Relaxed surfaces of RbW3Te3 (P63/m)

Miller indices refer to the conventional cell with roughly a = 9.9 Å, c = 4.6 Å. A slab's termination, or an adsorbate's site, needn't be the most stable one. Unless it was free, the lattice is the bulk crystal's, which may come from another functional.

A (10-10) slab (4 Rb, 12 Te and 12 W atoms), relaxed in r2SCAN+rVV10:
28
Lattice="4.5532 0 0 0 9.9254 0 0 0 30.6386" pbc="T T F"
Te 1.138 3.732 7.934
Rb 1.138 9.922 8.295
Te 3.415 6.983 8.381
W 3.415 4.378 9.578
W 1.138 5.899 9.794
Te 3.415 1.674 10.557
W 1.138 3.44 10.78
W 3.415 6.474 11.211
Te 1.138 8.229 11.488
W 3.415 4.015 12.204
W 1.138 5.527 12.418
Te 1.138 2.92 13.606
Rb 3.415 9.923 13.903
Te 3.415 6.192 14.069
Te 1.138 8.696 16.569
Rb 1.138 4.966 16.735
Te 3.415 2.042 17.032
W 3.415 9.361 18.221
W 1.138 0.948 18.434
Te 3.415 6.659 19.151
W 1.138 8.414 19.428
W 3.415 1.523 19.858
Te 1.138 3.289 20.081
W 3.415 8.989 20.844
W 1.138 0.584 21.061
Rb 3.415 4.966 22.344
Te 1.138 7.905 22.257
Te 3.415 1.231 22.704

A (21-30) slab (8 Rb, 24 Te and 24 W atoms), relaxed in r2SCAN+rVV10:
56
Lattice="4.5532 0 0 0 26.2601 0 0 0 31.9008" pbc="T T F"
Te 1.138 17.833 7.962
Te 3.415 14.623 8.597
W 3.415 17.286 9.606
W 1.138 15.788 9.923
Rb 3.415 11.276 10.182
Te 3.415 20.047 10.368
W 1.138 18.307 10.752
Te 1.138 8.57 11.274
W 3.415 15.312 11.373
Te 1.138 13.572 11.769
Te 3.415 5.364 11.907
W 3.415 17.831 12.203
Rb 1.138 22.271 12.178
W 1.138 16.332 12.515
W 3.415 8.01 12.971
W 1.138 6.506 13.261
Rb 3.415 1.988 13.362
Te 1.138 18.99 13.558
Te 3.415 10.755 13.805
W 1.138 9.004 14.122
Te 3.415 15.775 14.207
Te 1.138 25.463 14.298
W 3.415 6.003 14.705
Te 1.138 4.249 15.03
Te 3.415 22.206 14.99
Rb 1.138 13.158 15.46
W 3.415 8.501 15.574
W 1.138 7.003 15.868
W 3.415 24.884 16.032
W 1.138 23.387 16.327
Rb 3.415 18.729 16.441
Te 3.415 1.378 16.871
Te 1.138 9.681 16.911
W 1.138 25.884 17.196
Te 3.415 6.425 17.602
Te 1.138 16.112 17.694
W 3.415 22.883 17.779
Te 1.138 21.132 18.095
Te 3.415 12.897 18.342
Rb 1.138 3.64 18.539
W 3.415 25.381 18.639
W 1.138 23.877 18.93
W 3.415 15.556 19.386
Rb 3.415 9.616 19.722
W 1.138 14.057 19.697
Te 1.138 0.264 19.994
Te 3.415 18.316 20.131
W 1.138 16.575 20.528
Te 3.415 23.317 20.627
W 3.415 13.581 21.148
Te 1.138 11.84 21.533
Rb 1.138 20.612 21.719
W 3.415 16.1 21.978
W 1.138 14.601 22.294
Te 1.138 17.264 23.303
Te 3.415 14.054 23.938

A (12-30) slab (8 Rb, 24 Te and 24 W atoms), relaxed in r2SCAN+rVV10:
56
Lattice="4.5532 0 0 0 26.2601 0 0 0 32.2564" pbc="T T F"
Te 1.138 18.67 7.984
Te 3.415 21.589 9.462
Te 3.415 15.886 9.704
W 3.415 18.737 9.715
W 1.138 20.095 10.429
Rb 1.138 24.34 10.355
W 1.138 17.445 10.537
Te 1.138 1.717 11.275
W 3.415 20.159 11.955
W 3.415 17.509 12.061
Rb 3.415 13.337 12.373
Te 3.415 4.634 12.757
W 1.138 18.865 12.773
Te 1.138 21.721 12.813
W 3.415 1.786 13.047
Te 1.138 16.018 13.043
Te 3.415 25.175 13.074
Rb 1.138 7.383 13.553
W 1.138 3.149 13.747
W 1.138 0.511 13.873
Te 1.138 11.08 14.324
Te 3.415 18.936 14.553
W 3.415 3.232 15.277
W 3.415 0.588 15.405
Rb 3.415 22.476 15.625
Te 3.415 14.048 15.901
W 1.138 1.946 16.109
Te 1.138 4.818 16.094
W 3.415 11.184 16.147
Te 3.415 8.312 16.163
Te 1.138 25.342 16.355
Rb 1.138 16.914 16.631
W 1.138 12.542 16.851
W 1.138 9.898 16.98
Te 1.138 20.454 17.704
Te 3.415 2.05 17.932
W 3.415 12.619 18.384
W 3.415 9.981 18.509
Rb 3.415 5.747 18.703
W 1.138 11.345 19.21
Te 1.138 14.215 19.183
Te 3.415 23.372 19.213
Te 3.415 17.669 19.443
Te 1.138 8.496 19.499
W 3.415 20.525 19.484
Rb 1.138 26.053 19.883
W 1.138 21.881 20.195
W 1.138 19.232 20.301
Te 3.415 11.413 20.981
W 3.415 21.945 21.72
W 3.415 19.295 21.827
Rb 3.415 15.05 21.901
W 1.138 20.653 22.542
Te 1.138 23.504 22.552
Te 1.138 17.801 22.794
Te 3.415 20.721 24.273

A (11-20) slab (6 Rb, 18 Te and 18 W atoms), relaxed in r2SCAN+rVV10:
42
Lattice="4.5532 0 0 0 17.1913 0 0 0 32.3754" pbc="T T F"
Te 1.138 9.037 7.997
Te 3.415 5.991 9.191
W 3.415 8.793 9.711
Te 3.415 11.644 9.968
W 1.138 7.374 10.289
W 1.138 10.001 10.657
Rb 3.415 3.003 11.352
Rb 1.138 14.155 11.353
W 3.415 7.165 11.801
W 3.415 9.791 12.17
Te 1.138 5.522 12.501
W 1.138 8.371 12.743
Te 1.138 0.458 12.849
Te 1.138 11.173 13.297
Te 3.415 14.583 14.147
Te 3.415 8.125 14.508
W 3.415 0.217 14.661
Te 3.415 3.07 14.976
W 1.138 15.997 15.236
W 1.138 1.41 15.618
Rb 1.138 5.762 16.192
Rb 3.415 11.429 16.184
W 3.415 15.782 16.758
W 3.415 1.194 17.139
Te 1.138 14.121 17.4
W 1.138 16.974 17.714
Te 1.138 9.067 17.868
Te 1.138 2.609 18.228
Te 3.415 6.019 19.078
Te 3.415 16.733 19.527
W 3.415 8.82 19.632
Te 3.415 11.67 19.874
W 1.138 7.401 20.206
W 1.138 10.026 20.574
Rb 3.415 3.037 21.023
Rb 1.138 14.188 21.024
W 3.415 7.191 21.718
W 3.415 9.817 22.086
Te 1.138 5.547 22.407
W 1.138 8.399 22.664
Te 1.138 11.2 23.184
Te 3.415 8.155 24.379
